Relaxed surfaces of AlSiNC (P3m1)

Miller indices refer to the conventional cell with roughly a = 3.1 Å, c = 5.0 Å. A slab's termination, or an adsorbate's site, needn't be the most stable one. Unless it was free, the lattice is the bulk crystal's, which may come from another functional.

A (10-10) slab (6 Al, 6 C, 6 N and 6 Si atoms), relaxed in r2SCAN with the first 8 atoms held:
24
Lattice="3.1171 0 0 0 5.0559 0 0 0 28.3171" pbc="T T F"
Al 0 0.165 12.359
N 0 3.202 12.359
C 1.559 0.765 13.259
Si 1.559 2.506 13.259
Al 1.559 0.165 15.058
N 1.559 3.202 15.058
C 0 0.765 15.958
Si 0 2.506 15.958
Al 0 0.044 7.219
N 0 3.298 7.418
C 1.559 0.855 7.743
Si 1.559 2.623 7.936
Al 1.559 0.156 9.65
N 1.559 3.199 9.79
C 0 0.776 10.527
Si 0 2.534 10.591
N 0 3.202 17.709
Al 0 0.169 17.779
Si 1.559 2.522 18.602
C 1.559 0.77 18.706
N 1.559 3.286 20.316
Al 1.559 0.232 20.588
Si 0 2.579 21.126
C 0 0.908 21.415

A (11-20) slab (7 Al, 7 C, 7 N and 7 Si atoms), relaxed in r2SCAN:
28
Lattice="5.0559 0 0 0 5.3989 0 0 0 23.2712" pbc="T T F"
C 0.828 3.548 6.731
Al 0.079 5.237 7.084
Si 2.439 3.772 7.272
N 3.31 5.248 7.371
C 0.793 0.918 8.442
Al 0.158 2.701 8.402
Si 2.555 0.897 8.556
N 3.196 2.679 8.6
C 0.747 3.621 10.019
Al 0.144 0.042 10.061
Si 2.504 3.622 10.119
N 3.18 0.041 10.156
C 0.75 0.938 11.636
Si 2.502 0.911 11.636
Al 0.152 2.747 11.636
N 3.18 2.744 11.636
N 3.18 0.041 13.115
Al 0.144 0.042 13.211
Si 2.504 3.622 13.152
C 0.747 3.621 13.252
Si 2.555 0.897 14.716
N 3.196 2.679 14.671
C 0.793 0.918 14.829
Al 0.158 2.701 14.869
N 3.31 5.248 15.901
Si 2.439 3.772 15.999
Al 0.079 5.237 16.188
C 0.828 3.548 16.541

A (11-21) slab (14 Al, 14 C, 14 N and 14 Si atoms), relaxed in r2SCAN with the first 20 atoms held:
56
Lattice="5.9395 0 0 1.032 9.6182 0 0 0 24.3456" pbc="T T F"
Al 3.626 1.85 10.739
Al 1.173 6.659 10.739
C 4.955 0.508 10.915
C 2.501 5.317 10.915
Si 0.497 1.264 11.428
Si 3.983 6.073 11.428
N 6.211 3.169 11.633
N 3.758 7.978 11.633
Al 1.991 4.046 12.228
Al 5.476 8.855 12.228
C 3.319 2.704 12.405
C 0.865 7.513 12.405
Si 4.801 3.46 12.918
Si 2.347 8.269 12.918
N 1.09 0.556 13.122
N 4.575 5.365 13.122
Al 2.809 1.433 13.717
Al 6.294 6.242 13.717
C 4.137 0.09 13.894
C 1.683 4.9 13.894
Si 1.182 0.264 6.842
N 5.578 6.888 6.855
Al 1.312 7.3 7.178
N 2.401 1.396 7.425
C 5.782 0.995 7.845
Al 4.109 1.926 7.882
Si 4.386 7.225 7.902
C 2.704 6.566 8.245
Si 1.234 1.945 8.613
N 1.053 3.589 8.98
N 4.593 8.541 8.956
Al 2.63 4.631 9.101
C 1.903 7.758 9.209
Al 6.3 9.196 9.195
C 4.069 3.246 9.296
Si 5.619 4.006 9.974
Si 3.271 8.754 9.989
N 1.844 0.953 10.251
N 5.416 5.683 10.457
Si 5.669 0.89 14.342
Si 3.229 5.667 14.343
N 5.498 2.705 14.391
N 3.007 7.52 14.428
Al 4.652 8.381 15.164
Al 1.238 3.521 15.298
N 0.495 0.247 15.731
C 2.81 2.32 15.657
N 3.963 5.043 15.751
Si 4.364 3.306 15.864
Si 1.946 8.184 15.918
C 6.188 7.276 15.965
Al 2.039 0.837 16.541
Al 5.528 5.518 16.658
C 5.927 3.681 16.827
C 3.549 8.564 16.888
Si 5.037 7.903 17.677

A (11-21) slab (14 Al, 14 C, 14 N and 14 Si atoms), relaxed in r2SCAN with the first 20 atoms held:
56
Lattice="5.9395 0 0 1.032 9.6182 0 0 0 24.3456" pbc="T T F"
Al 3.626 1.85 10.739
Al 1.173 6.659 10.739
C 4.955 0.508 10.915
C 2.501 5.317 10.915
Si 0.497 1.264 11.428
Si 3.983 6.073 11.428
N 6.211 3.169 11.633
N 3.758 7.978 11.633
Al 1.991 4.046 12.228
Al 5.476 8.855 12.228
C 3.319 2.704 12.405
C 0.865 7.513 12.405
Si 4.801 3.46 12.918
Si 2.347 8.269 12.918
N 1.09 0.556 13.122
N 4.575 5.365 13.122
Al 2.809 1.433 13.717
Al 6.294 6.242 13.717
C 4.137 0.09 13.894
C 1.683 4.9 13.894
Si 1.185 0.263 6.841
N 5.579 6.889 6.856
Al 1.314 7.301 7.178
N 2.403 1.394 7.425
C 5.786 0.994 7.846
Al 4.113 1.926 7.882
Si 4.388 7.224 7.903
C 2.706 6.566 8.245
Si 1.237 1.945 8.613
N 1.055 3.588 8.98
N 4.596 8.54 8.957
Al 2.635 4.63 9.105
C 1.907 7.757 9.21
Al 6.302 9.195 9.195
C 4.072 3.245 9.295
Si 5.621 4.006 9.973
Si 3.274 8.755 9.99
N 1.845 0.953 10.251
N 5.417 5.684 10.455
Si 5.668 0.889 14.339
Si 3.231 5.666 14.349
N 5.498 2.703 14.386
N 3.002 7.521 14.435
Al 4.655 8.39 15.167
Al 1.236 3.519 15.297
N 0.487 0.247 15.73
C 2.809 2.319 15.65
N 3.975 5.034 15.75
Si 4.366 3.295 15.859
Si 1.925 8.182 15.924
C 6.178 7.272 15.984
Al 2.039 0.835 16.522
Al 5.524 5.49 16.708
C 5.928 3.652 16.829
C 3.541 8.568 16.88
Si 4.94 7.736 17.645

A (20-21) slab (16 Al, 16 C, 16 N and 16 Si atoms), relaxed in r2SCAN with the first 24 atoms held:
64
Lattice="6.2341 0 0 1.5585 10.4659 0 0 0 24.3525" pbc="T T F"
C 3.117 4.696 10.423
C 6.234 4.696 10.423
Al 1.559 9.233 10.703
Al 4.676 9.233 10.703
Si 3.117 6.378 10.872
Si 6.234 6.378 10.872
N 3.117 1.701 11.486
N 6.234 1.701 11.486
C 3.117 9.58 11.727
C 6.234 9.58 11.727
Al 3.117 3.652 12.007
Al 6.234 3.652 12.007
Si 1.559 0.797 12.176
Si 4.676 0.797 12.176
N 3.117 6.586 12.79
N 6.234 6.586 12.79
C 1.559 3.999 13.031
C 4.676 3.999 13.031
Al 3.117 8.537 13.311
Al 6.234 8.537 13.311
Si 1.559 5.682 13.48
Si 4.676 5.682 13.48
N 1.559 1.005 14.094
N 4.676 1.005 14.094
Si 3.118 4.903 6.369
C 2.228 5.43 7.87
C 4.01 5.436 7.863
N 6.235 7.733 7.992
N 3.116 8.014 7.984
Si 1.648 7.102 8.344
Si 4.587 7.105 8.341
Al 6.235 9.587 8.293
Al 3.116 9.781 8.298
C 4.708 10.341 9.029
C 7.761 10.343 9.03
N 1.558 2.341 9.214
N 4.676 2.371 9.219
Al 1.58 4.2 9.337
Al 4.654 4.219 9.337
Si 3.131 1.599 9.569
Si 6.22 1.602 9.571
N 1.571 7.236 10.284
N 4.663 7.235 10.283
C 1.578 8.847 14.467
C 4.654 8.849 14.478
Al 4.626 2.944 14.702
Al 1.609 2.983 14.677
Si 3.118 0.133 14.817
Si 6.232 0.129 14.817
N 1.42 5.897 15.209
N 4.804 5.894 15.217
Si 6.232 5.015 15.635
C 6.218 3.302 15.832
C 3.14 3.523 15.901
Si 3.109 5.35 16.13
Al 1.569 7.748 16.158
Al 4.637 7.735 16.157
N 6.069 0.411 16.528
N 3.309 0.495 16.514
C 3.101 6.905 16.988
Si 6.224 9.987 17.011
C 6.214 8.281 17.115
Al 0.355 2.02 17.205
Al 2.836 2.143 17.179
